Relaxed structures: β-Al0.25Ga1.75O3/β-AlIn0.5Ga0.5O3 on β-AlIn0.5Ga0.5O3(−201)

Each layer is strained to the substrate's lattice, and an alloy is one ordered cell. In a superlattice, the layers' middles were held while the interfaces relaxed.

A superlattice of the two layers (Al15Ga27In6O72), relaxed in r2SCAN:
120
Lattice="14.9797 0 0 0 3.068 0 5.8336 0 27.9234" pbc="T T T"
Al 5.001 0 -0.001
O 3.326 0 0.942
O 13.394 0 0.909
O 5.673 1.534 0.918
O 10.988 1.534 1.042
O 8.144 0 1.245
O 0.953 1.534 1.194
Ga 15.046 0 1.711
Ga 7.294 1.534 1.792
Ga 3.484 0 2.81
Ga 10.945 1.534 2.906
O 10.03 0 3.404
O 2.636 1.534 3.403
O 5.185 0 3.571
O 15.091 0 3.592
O 7.624 1.534 3.638
O 12.63 1.534 3.624
Al 8.582 0 4.62
Ga 13.331 0 4.594
Ga 1.091 1.534 4.628
Ga 5.873 1.534 4.591
O 9.256 1.534 5.549
O 1.799 0 5.6
O 6.904 0 5.594
O 14.305 1.534 5.621
O 11.794 0 5.816
O 4.362 1.534 5.81
Ga 3.481 0 6.345
Ga 10.916 1.534 6.354
Ga 6.975 0 7.463
Ga 14.383 1.534 7.492
O 13.505 0 8.038
O 6.096 1.534 7.999
O 3.574 0 8.212
O 8.661 0 8.207
O 11.111 1.534 8.222
O 16.081 1.534 8.215
Al 12.032 0 9.218
Ga 16.783 0 9.199
Ga 4.578 1.534 9.22
Ga 9.358 1.534 9.195
O 12.704 1.534 10.136
O 5.272 0 10.231
O 10.365 0 10.209
O 2.821 1.534 10.187
O 7.82 1.534 10.4
O 15.277 0 10.461
Ga 14.349 1.534 10.93
Ga 6.968 0 10.99
Ga 3.08 1.534 12.03
Ga 10.379 0 12.089
O 17.221 0 12.582
O 9.499 1.534 12.609
O 7.164 0 12.85
O 4.727 1.534 12.838
O 14.373 1.534 12.792
O 12.016 0 12.909
Ga 5.412 0 13.818
In 15.497 0 13.831
Al 8.128 1.534 13.876
Ga 12.666 1.534 13.926
O 8.824 0 14.789
O 6.416 1.534 14.805
O 13.628 0 14.989
O 16.268 1.534 15
O 3.89 0 15.111
O 11.144 1.534 15.111
Al 10.41 0 15.632
Ga 17.958 1.534 15.625
Ga 6.449 1.534 16.657
Al 13.847 0 16.79
O 5.621 0 17.249
O 8.136 1.534 17.312
O 13.089 1.534 17.255
O 10.754 0 17.41
O 17.762 1.534 17.487
O 15.403 0 17.643
In 3.895 0 18.532
In 8.867 0 18.51
Al 11.708 1.534 18.478
Al 16.07 1.534 18.564
O 12.372 0 19.417
O 10.029 1.534 19.516
O 17.002 0 19.646
O 4.637 1.534 19.707
O 7.181 0 19.849
O 14.672 1.534 19.788
Al 13.935 0 20.295
Ga 6.303 1.534 20.378
Al 17.29 0 21.446
Ga 9.942 1.534 21.364
O 9.064 0 21.892
O 11.608 1.534 22.034
O 16.553 1.534 21.953
O 14.223 0 22.095
O 6.216 1.534 22.226
O 18.853 0 22.325
In 7.382 0 23.237
In 12.351 0 23.209
Al 15.156 1.534 23.185
Al 19.517 1.534 23.263
O 15.823 0 24.103
O 5.495 0 24.336
O 13.447 1.534 24.275
O 8.115 1.534 24.435
O 10.623 0 24.488
O 18.137 1.534 24.493
Al 17.379 0 24.961
Ga 9.803 1.534 25.094
Al 5.848 0 26.117
Ga 13.212 1.534 26.142
O 20.089 1.534 26.639
O 12.293 0 26.669
O 17.584 0 26.766
O 14.911 1.534 26.753
O 7.45 0 26.945
O 9.88 1.534 26.948
Ga 18.557 1.534 27.832
In 15.699 0 27.912
Al 8.161 1.534 27.852
